Relaxed structures: In0.8125Al0.125Ga0.0625As0.0625P0.9375/In0.875Ga0.125As0.5P0.5 on InP(001)

Each layer is strained to the substrate's lattice, and an alloy is one quasirandom cell.

Bulk In0.8125Al0.125Ga0.0625As0.0625P0.9375, strained in its (001) plane (2 Al, 1 As, 1 Ga, 13 In and 15 P atoms), relaxed in r2SCAN+rVV10:
32
Lattice="8.3226 0 0 0 8.3226 0 0 0 11.4673" pbc="T T T"
In 4.179 0.017 0.674
In 8.306 0.021 0.69
In 4.176 4.148 0.674
Ga 8.302 4.147 0.684
P 1.981 4.155 2.021
P 6.338 4.168 2.05
P 2.078 8.318 2.133
P 6.245 8.311 2.164
In 2.08 2.111 3.539
In 6.243 2.114 3.546
In 2.042 6.201 3.583
In 6.276 6.202 3.589
P 4.161 2.09 4.991
P 4.168 6.233 5.019
As 0.002 2.181 5.11
P 8.309 6.137 5.135
In 4.186 0.017 6.482
In 4.182 4.147 6.475
Al 8.306 4.186 6.518
In 8.305 8.296 6.516
P 1.988 4.168 7.807
P 6.338 4.067 7.897
P 2.082 8.317 7.927
P 6.251 0.1 8.016
In 2.045 2.12 9.321
Al 6.277 2.12 9.321
In 2.047 6.203 9.329
In 6.273 6.207 9.326
P 4.263 2.096 10.632
P 8.221 2.184 10.749
P 4.16 6.234 10.721
P 8.32 6.143 10.837

A superlattice of the two layers (2 Al, 16 As, 6 Ga, 40 In and 32 P atoms), relaxed in r2SCAN:
96
Lattice="8.3226 0 0 0 8.3226 0 0 0 35.1308" pbc="T T T"
In 0.012 8.285 0.647
Ga 0.024 4.193 0.703
In 4.133 4.227 0.676
In 4.138 8.233 0.7
P 6.334 4.206 2.009
P 1.985 4.192 2.074
P 6.256 8.272 2.117
P 2.055 8.28 2.167
In 2.082 2.103 3.53
In 6.24 2.11 3.476
In 2.034 6.205 3.649
In 6.282 6.201 3.597
P 4.177 2.088 4.964
P 4.182 6.235 5.037
As 8.306 2.184 5.075
P 8.292 6.137 5.162
In 4.194 0.027 6.478
In 4.189 4.136 6.469
Al 8.299 4.176 6.512
In 8.298 8.312 6.505
P 1.984 4.163 7.793
P 6.343 4.062 7.895
P 2.079 8.32 7.91
P 6.254 0.104 8.011
In 2.037 2.117 9.308
Al 6.282 2.118 9.31
In 2.04 6.204 9.316
In 6.281 6.21 9.316
P 4.264 2.103 10.593
P 8.218 2.173 10.744
P 4.162 6.232 10.697
P 8.318 6.156 10.845
In 4.184 0.031 12.091
In 4.188 4.141 12.112
Ga 8.296 4.139 12.134
In 8.302 0.032 12.192
P 1.989 4.14 13.44
P 6.336 4.152 13.508
P 2.121 0.021 13.584
P 6.201 0.014 13.634
In 2.122 2.137 15.003
In 2.089 6.189 14.969
In 6.236 6.203 15.018
In 6.206 2.127 15.055
P 0.014 6.23 16.435
As 0.026 2.089 16.536
P 4.151 6.115 16.492
P 4.141 2.222 16.563
Ga 4.174 4.201 17.93
In 4.136 8.304 17.857
In 8.312 4.242 18.001
In 0.038 8.238 17.964
P 6.12 4.196 19.316
As 2.198 4.276 19.443
As 6.217 8.308 19.412
As 2.121 8.204 19.525
In 6.212 2.16 20.842
In 2.1 2.098 20.915
In 6.171 6.182 20.91
Ga 2.163 6.22 20.972
As 0.082 6.215 22.333
As 8.294 2.105 22.418
P 4.082 6.223 22.377
As 4.182 2.093 22.459
In 4.145 4.223 23.948
In 4.189 8.254 23.906
In 8.287 8.299 23.94
In 0.01 4.184 23.983
P 2.094 4.18 25.437
P 6.224 4.187 25.416
P 6.214 8.297 25.442
As 2.102 8.311 25.467
In 2.151 2.148 26.943
In 6.175 2.097 26.888
In 6.216 6.225 26.931
In 2.107 6.181 26.985
As 8.317 2.088 28.397
P 8.307 6.22 28.367
P 4.171 2.189 28.496
P 4.18 6.14 28.474
Ga 4.204 4.181 29.853
In 8.287 4.217 29.908
In 0.025 8.252 29.861
In 4.148 8.312 29.855
P 6.124 4.177 31.262
As 2.196 4.259 31.322
As 6.252 8.315 31.382
As 2.08 8.206 31.462
In 2.08 2.116 32.835
In 6.235 2.164 32.813
In 6.187 6.166 32.847
Ga 2.139 6.185 32.868
As 0.092 6.11 34.283
P 4.063 6.231 34.258
As 4.163 2.067 34.372
As 8.317 2.204 34.4
